Relaxed structures from a DFT study of CCCO adsorbed on Rh(211)

They can include metastable forms and reference structures, such as a clean host or a free molecule. Learned potentials proposed many of the starting structures, and made any amorphous part.

A slab (C3ORh72), relaxed in rev-vdW-DF2 with the first 36 atoms held:
76
Lattice="10.4379 0 0 -2.0876 10.227 0 0 0 25" pbc="T T F"
Rh 9.394 0.852 6
Rh 7.307 2.557 6
Rh 5.219 4.261 6
Rh 3.131 5.966 6
Rh 1.044 7.67 6
Rh -1.044 9.375 6
Rh 3.479 0 6.778
Rh 1.392 1.704 6.778
Rh -0.696 3.409 6.778
Rh 7.654 5.114 6.778
Rh 5.567 6.818 6.778
Rh 3.479 8.523 6.778
Rh 5.915 0.852 7.556
Rh 3.827 2.557 7.556
Rh 1.74 4.261 7.556
Rh -0.348 5.966 7.556
Rh 8.002 7.67 7.556
Rh 5.915 9.375 7.556
Rh 0 0 8.334
Rh 8.35 1.704 8.334
Rh 6.263 3.409 8.334
Rh 4.175 5.114 8.334
Rh 2.088 6.818 8.334
Rh 0 8.523 8.334
Rh 2.436 0.852 9.112
Rh 0.348 2.557 9.112
Rh 8.698 4.261 9.112
Rh 6.611 5.966 9.112
Rh 4.523 7.67 9.112
Rh 2.436 9.375 9.112
Rh 6.959 0 9.89
Rh 4.871 1.704 9.89
Rh 2.783 3.409 9.89
Rh 0.696 5.114 9.89
Rh -1.392 6.818 9.89
Rh 6.959 8.523 9.89
Rh 9.383 0.843 10.64
Rh 7.282 2.55 10.627
Rh 3.128 5.963 10.642
Rh -1.049 9.354 10.636
Rh 5.202 4.251 10.654
Rh 1.037 7.651 10.652
Rh 1.369 1.68 11.414
Rh 9.725 3.386 11.408
Rh 7.632 5.091 11.397
Rh 5.55 6.8 11.403
Rh 3.465 8.504 11.403
Rh 1.374 10.2 11.399
Rh 5.925 0.85 12.186
Rh 3.825 2.559 12.181
Rh 1.738 4.253 12.176
Rh -0.347 5.963 12.181
Rh 8.009 7.675 12.174
Rh 5.905 9.362 12.179
Rh 8.319 1.739 13.027
Rh 6.259 3.404 13.021
Rh 4.173 5.117 13.04
Rh 2.088 6.817 13.043
Rh -0.006 8.515 13.017
Rh -2.067 10.189 13.049
Rh 2.476 0.836 13.711
Rh 8.675 4.304 13.708
Rh 6.599 5.957 13.689
Rh 4.495 7.649 13.701
Rh 2.42 9.358 13.693
Rh 0.328 2.537 13.853
Rh 4.849 1.656 14.419
Rh 2.751 3.36 14.413
Rh 0.661 5.072 14.411
Rh 9.015 6.789 14.422
Rh 6.944 0.008 14.494
C 9.556 1.086 14.476
Rh 6.942 8.449 14.559
C 8.813 0.226 15.319
C 7.08 9.489 16.294
O 7.302 9.201 17.426

A slab (C3ORh72), relaxed in rev-vdW-DF2 with the first 36 atoms held:
76
Lattice="10.4379 0 0 -2.0876 10.227 0 0 0 25" pbc="T T F"
Rh 9.394 0.852 6
Rh 7.307 2.557 6
Rh 5.219 4.261 6
Rh 3.131 5.966 6
Rh 1.044 7.67 6
Rh -1.044 9.375 6
Rh 3.479 0 6.778
Rh 1.392 1.704 6.778
Rh -0.696 3.409 6.778
Rh 7.654 5.114 6.778
Rh 5.567 6.818 6.778
Rh 3.479 8.523 6.778
Rh 5.915 0.852 7.556
Rh 3.827 2.557 7.556
Rh 1.74 4.261 7.556
Rh -0.348 5.966 7.556
Rh 8.002 7.67 7.556
Rh 5.915 9.375 7.556
Rh 0 0 8.334
Rh 8.35 1.704 8.334
Rh 6.263 3.409 8.334
Rh 4.175 5.114 8.334
Rh 2.088 6.818 8.334
Rh 0 8.523 8.334
Rh 2.436 0.852 9.112
Rh 0.348 2.557 9.112
Rh 8.698 4.261 9.112
Rh 6.611 5.966 9.112
Rh 4.523 7.67 9.112
Rh 2.436 9.375 9.112
Rh 6.959 0 9.89
Rh 4.871 1.704 9.89
Rh 2.783 3.409 9.89
Rh 0.696 5.114 9.89
Rh -1.392 6.818 9.89
Rh 6.959 8.523 9.89
Rh 9.386 0.842 10.638
Rh 7.284 2.549 10.631
Rh 3.129 5.962 10.642
Rh -1.046 9.351 10.631
Rh 5.202 4.251 10.654
Rh 1.037 7.652 10.654
Rh 1.371 1.682 11.412
Rh 9.724 3.384 11.412
Rh 7.632 5.091 11.399
Rh 5.551 6.798 11.4
Rh 3.463 8.503 11.4
Rh 1.375 10.201 11.398
Rh 5.925 0.851 12.182
Rh 3.826 2.558 12.18
Rh 1.736 4.257 12.177
Rh -0.346 5.965 12.18
Rh 7.999 7.68 12.182
Rh 5.905 9.363 12.172
Rh 8.318 1.727 13.047
Rh 6.26 3.405 13.022
Rh 4.173 5.116 13.042
Rh 2.09 6.816 13.042
Rh -0.003 8.519 13.022
Rh -2.059 10.2 13.047
Rh 2.482 0.837 13.71
Rh 8.674 4.303 13.71
Rh 6.599 5.957 13.695
Rh 4.507 7.65 13.698
Rh 2.429 9.361 13.695
Rh 0.331 2.536 13.859
Rh 4.853 1.66 14.418
Rh 2.752 3.36 14.413
Rh 0.655 5.073 14.413
Rh 9.006 6.792 14.418
C 9.572 1.07 14.467
Rh 6.935 8.483 14.491
Rh 4.837 10.196 14.491
C 8.86 0.199 15.366
C 8.783 0.111 16.7
O 6.594 10.22 17.854

A slab (C3ORh72), relaxed in rev-vdW-DF2 with the first 36 atoms held:
76
Lattice="10.4379 0 0 -2.0876 10.227 0 0 0 25" pbc="T T F"
Rh 9.394 0.852 6
Rh 7.307 2.557 6
Rh 5.219 4.261 6
Rh 3.131 5.966 6
Rh 1.044 7.67 6
Rh -1.044 9.375 6
Rh 3.479 0 6.778
Rh 1.392 1.704 6.778
Rh -0.696 3.409 6.778
Rh 7.654 5.114 6.778
Rh 5.567 6.818 6.778
Rh 3.479 8.523 6.778
Rh 5.915 0.852 7.556
Rh 3.827 2.557 7.556
Rh 1.74 4.261 7.556
Rh -0.348 5.966 7.556
Rh 8.002 7.67 7.556
Rh 5.915 9.375 7.556
Rh 0 0 8.334
Rh 8.35 1.704 8.334
Rh 6.263 3.409 8.334
Rh 4.175 5.114 8.334
Rh 2.088 6.818 8.334
Rh 0 8.523 8.334
Rh 2.436 0.852 9.112
Rh 0.348 2.557 9.112
Rh 8.698 4.261 9.112
Rh 6.611 5.966 9.112
Rh 4.523 7.67 9.112
Rh 2.436 9.375 9.112
Rh 6.959 0 9.89
Rh 4.871 1.704 9.89
Rh 2.783 3.409 9.89
Rh 0.696 5.114 9.89
Rh -1.392 6.818 9.89
Rh 6.959 8.523 9.89
Rh 9.386 0.843 10.634
Rh 5.211 4.252 10.649
Rh 3.128 5.963 10.644
Rh -1.045 9.359 10.647
Rh 7.295 2.54 10.651
Rh 1.037 7.655 10.654
Rh 1.388 1.687 11.407
Rh 9.723 3.381 11.406
Rh 7.632 5.089 11.395
Rh 5.546 6.793 11.4
Rh 3.453 8.502 11.408
Rh 1.37 10.206 11.414
Rh 5.908 0.848 12.19
Rh 3.818 2.547 12.185
Rh 1.745 4.257 12.17
Rh -0.348 5.964 12.176
Rh 7.997 7.656 12.174
Rh 5.891 9.359 12.151
Rh 6.252 3.395 13.035
Rh 4.17 5.112 13.039
Rh 2.09 6.821 13.044
Rh -0.005 8.504 13.018
Rh 8.351 10.212 12.984
Rh 8.341 1.722 13.051
Rh 8.675 4.281 13.701
Rh 6.585 5.932 13.685
Rh 4.507 7.661 13.707
Rh 2.42 9.37 13.708
Rh 0.318 2.602 13.776
Rh 2.417 0.826 13.876
Rh 4.846 1.654 14.427
Rh 2.782 3.414 14.425
Rh 0.662 5.099 14.413
Rh 8.99 6.778 14.414
Rh 6.925 8.493 14.444
Rh 4.896 10.223 14.468
C 9.025 0.345 14.643
C -0.152 0.951 14.862
C 1.137 0.633 15.485
O 1.494 0.357 16.598

A slab (C3ORh72), relaxed in rev-vdW-DF2 with the first 36 atoms held:
76
Lattice="10.4379 0 0 -2.0876 10.227 0 0 0 25" pbc="T T F"
Rh 9.394 0.852 6
Rh 7.307 2.557 6
Rh 5.219 4.261 6
Rh 3.131 5.966 6
Rh 1.044 7.67 6
Rh -1.044 9.375 6
Rh 3.479 0 6.778
Rh 1.392 1.704 6.778
Rh -0.696 3.409 6.778
Rh 7.654 5.114 6.778
Rh 5.567 6.818 6.778
Rh 3.479 8.523 6.778
Rh 5.915 0.852 7.556
Rh 3.827 2.557 7.556
Rh 1.74 4.261 7.556
Rh -0.348 5.966 7.556
Rh 8.002 7.67 7.556
Rh 5.915 9.375 7.556
Rh 0 0 8.334
Rh 8.35 1.704 8.334
Rh 6.263 3.409 8.334
Rh 4.175 5.114 8.334
Rh 2.088 6.818 8.334
Rh 0 8.523 8.334
Rh 2.436 0.852 9.112
Rh 0.348 2.557 9.112
Rh 8.698 4.261 9.112
Rh 6.611 5.966 9.112
Rh 4.523 7.67 9.112
Rh 2.436 9.375 9.112
Rh 6.959 0 9.89
Rh 4.871 1.704 9.89
Rh 2.783 3.409 9.89
Rh 0.696 5.114 9.89
Rh -1.392 6.818 9.89
Rh 6.959 8.523 9.89
Rh 3.122 5.949 10.65
Rh 1.038 7.663 10.643
Rh -1.058 9.362 10.65
Rh 9.379 0.838 10.663
Rh 7.298 2.546 10.666
Rh 5.208 4.244 10.663
Rh 1.369 1.681 11.391
Rh 9.719 3.389 11.4
Rh 7.639 5.087 11.4
Rh 5.548 6.791 11.391
Rh 3.459 8.5 11.399
Rh 1.374 10.203 11.399
Rh 5.906 0.842 12.177
Rh 3.828 2.542 12.19
Rh 1.738 4.258 12.175
Rh -0.348 5.966 12.167
Rh 8 7.668 12.175
Rh 5.9 9.373 12.19
Rh 10.41 0 13.025
Rh 4.181 5.086 13.025
Rh 2.086 6.814 13.031
Rh -0.003 8.52 13.031
Rh 8.371 1.714 13.108
Rh 6.269 3.43 13.109
Rh 2.379 0.813 13.677
Rh 0.385 2.547 13.698
Rh 6.594 6 13.698
Rh 4.496 7.607 13.677
Rh 2.389 9.318 13.688
Rh 8.771 4.35 13.818
Rh 2.757 3.359 14.421
Rh 0.741 5.108 14.424
Rh 9.032 6.861 14.424
Rh 6.915 8.486 14.421
Rh 4.761 1.647 14.488
Rh 4.836 10.108 14.488
C 7.434 2.71 14.743
C 6.575 1.661 15.104
C 8.206 3.65 15.561
O 8.38 3.857 16.726
